Relaxed structures from a DFT study of interstitial H next to interstitial H in SiO2 (P3221)

They can include metastable forms, forms that only their symmetry keeps from distorting, and reference structures, such as a clean host or a free molecule. Many lattices were held, and may come from another functional. Learned potentials proposed many of the starting structures, and made any amorphous part.

A supercell with the defect (2 H, 96 O and 48 Si atoms, charge -1, net moment 1 μB), relaxed in HSE06:
146
Lattice="-12.2981 4.2602 0 -2.4596 -12.7805 0 7.3788 4.2602 10.8321" pbc="T T T"
Si -6.026 -10.475 0.017
Si -8.563 -6.28 0.017
H -13.796 -8.084 0.305
O -12.058 -6.155 0.594
O -2.18 -6.015 0.619
O -9.574 -1.814 0.617
O -4.64 -1.749 0.641
O -12.034 2.413 0.64
O -7.05 2.541 0.614
O -4.601 -10.177 0.68
O -7.105 -6.03 0.662
O -4.638 -6.764 1.13
O -12.038 -2.557 1.113
O -2.191 -2.554 1.133
O -7.1 -2.509 1.12
O -9.517 1.861 1.098
O -9.564 -6.771 1.17
O -4.602 1.798 1.151
O -2.069 -10.552 1.507
Si -11.062 -6.544 1.758
Si -6.079 -6.526 1.801
Si -1.18 -6.526 1.776
Si -8.552 -2.277 1.774
Si -3.622 -2.247 1.79
Si -10.965 2.01 1.773
Si -6.064 2.029 1.781
Si -3.602 -10.6 1.888
O -9.053 -3.648 2.444
O -11.376 0.589 2.418
O -6.597 0.642 2.409
O -1.654 0.727 2.408
O -11.476 -7.918 2.506
O -6.593 -7.897 2.468
O -1.755 -7.837 2.488
O -4.155 -3.61 2.452
O -10.963 -5.393 2.904
O -1.038 -5.361 2.886
O -8.458 -1.136 2.91
O -3.486 -1.104 2.915
O 1.366 -1.141 2.945
O -5.984 -5.409 2.962
O -6.004 3.126 2.963
O -3.769 -9.531 3.104
Si -0.078 -4.255 3.541
Si -7.525 -8.525 3.624
Si -2.675 -8.477 3.643
Si -10.021 -4.284 3.569
Si -5.081 -4.246 3.606
Si -7.521 -0.002 3.565
Si -2.554 0.048 3.55
Si -9.99 4.244 3.618
O -0.985 -3.064 4.129
O -10.953 -3.138 4.217
O -6.047 -3.119 4.222
O -8.475 1.114 4.223
O -3.523 1.131 4.241
O -8.452 -7.392 4.287
O -3.534 -7.302 4.323
O 1.369 1.101 4.294
O -1.704 -9.152 4.746
O -9.088 -4.9 4.737
O 0.787 -4.895 4.743
O -6.579 -0.619 4.72
O -1.582 -0.573 4.679
O -4.139 -4.817 4.781
O -9.074 3.593 4.783
O -4.147 3.619 4.785
Si -1.077 -1.964 5.304
Si 1.293 -6.284 5.38
Si -8.542 -6.249 5.419
Si -6.08 -2 5.387
Si -8.536 2.213 5.403
Si -3.611 2.236 5.409
Si 1.292 2.264 5.401
Si -3.615 -6.179 5.461
O -9.549 -1.807 6.017
O -4.614 -1.79 6.011
O 0.359 -1.748 5.996
O -7.075 2.427 6.038
O 2.751 2.523 6.037
O -7.097 -5.98 6.076
O -2.157 -5.941 6.097
O -2.171 2.489 6.078
O -2.106 -2.481 6.416
O 0.287 -6.763 6.546
O -7.094 -2.488 6.532
O -4.617 1.701 6.55
O -4.628 -6.692 6.602
O 2.771 -2.554 6.571
O 0.306 1.792 6.588
O -7.089 6.054 6.585
Si -3.546 -2.305 7.112
Si -1.149 -6.502 7.221
Si -6.08 -6.438 7.247
Si -8.539 -2.255 7.196
Si 1.315 -2.261 7.189
Si -6.067 1.944 7.206
Si -1.151 2.013 7.231
Si 3.747 2.043 7.21
O -3.928 -3.772 7.662
O -1.679 -7.893 7.837
O 0.751 -3.616 7.844
O -9.036 -3.639 7.86
O -6.565 0.592 7.903
O -1.628 0.63 7.889
O 3.246 0.66 7.863
O -4.121 4.957 7.9
O 3.788 -5.361 8.307
O -3.433 -1.198 8.274
O 1.386 -1.124 8.331
O -5.976 3.123 8.302
O -1.041 -5.427 8.413
O -5.976 -5.289 8.367
O -1.098 3.147 8.377
O 3.797 3.182 8.352
Si -4.931 -4.151 8.89
Si 2.322 -8.507 9.021
Si -0.136 -4.251 9.032
Si -2.592 -0.045 8.995
Si 2.314 0.005 9.002
Si -5.059 4.242 8.996
Si -0.147 4.279 9.009
Si -7.518 -0.06 9.051
O -5.624 -2.789 9.289
O 3.839 -3.133 9.64
O -3.562 1.076 9.629
O 1.44 -7.351 9.704
O -1.087 -3.133 9.682
O 1.376 1.138 9.656
O -6.036 5.329 9.665
O -1.059 5.43 9.656
O -4.049 -4.82 10.081
O -4.137 3.579 10.14
O 0.824 -4.848 10.179
O -6.685 -0.734 10.213
O -1.68 -0.641 10.185
O 3.233 -0.638 10.157
O 0.789 3.642 10.159
O 5.675 3.558 10.153
H 4.826 -7.468 10.47
Si -6.21 -2.237 10.813
Si 3.753 -2.025 10.798
Si -3.644 2.191 10.791
Si 6.198 2.193 10.812
Si 1.295 2.26 10.809
Si -1.122 6.596 10.772
